Relaxed structures: PtSe2 on MoSe2

In the stack, the two sheets are strained by up to about 3% to share a cell.

The stack (Mo9Pt7Se32), relaxed in r2SCAN+rVV10:
48
Lattice="9.8421 0 0 -4.921 8.5235 0 0 0 23.4556" pbc="T T F"
Se 0 1.894 6.989
Se 3.281 1.894 6.989
Se 6.562 1.894 6.989
Se -1.641 4.735 6.988
Se 1.64 4.735 6.988
Se 4.921 4.735 6.989
Se -3.281 7.577 6.989
Se 0 7.576 6.988
Se 3.281 7.576 6.989
Mo 0 0 8.661
Mo 3.282 0.001 8.658
Mo 6.563 0 8.659
Mo -1.641 2.841 8.66
Mo 1.64 2.84 8.66
Mo 4.922 2.842 8.661
Mo -3.282 5.684 8.658
Mo 0 5.681 8.656
Mo 3.28 5.682 8.66
Se -0.001 1.895 10.333
Se 3.284 1.894 10.333
Se 6.561 1.894 10.333
Se -1.644 4.739 10.323
Se 1.637 4.732 10.328
Se 4.92 4.736 10.334
Se -3.278 7.58 10.328
Se 0.003 7.574 10.32
Se 3.281 7.573 10.332
Se 8.043 0.578 13.815
Se 1.717 1.793 13.816
Se 5.229 3.012 13.815
Se -1.092 4.226 13.821
Se 2.423 5.449 13.818
Se 5.931 6.659 13.818
Se -0.396 7.885 13.823
Pt 0.31 0.17 15.127
Pt 3.825 1.389 15.13
Pt 7.34 2.605 15.127
Pt 1.013 3.822 15.129
Pt 4.528 5.041 15.13
Pt -1.799 6.259 15.129
Pt 1.717 7.476 15.128
Se 5.934 0.982 16.442
Se -0.394 2.199 16.44
Se 3.122 3.417 16.443
Se 6.637 4.635 16.442
Se 0.311 5.853 16.441
Se 3.825 7.07 16.441
Se -2.502 8.288 16.441
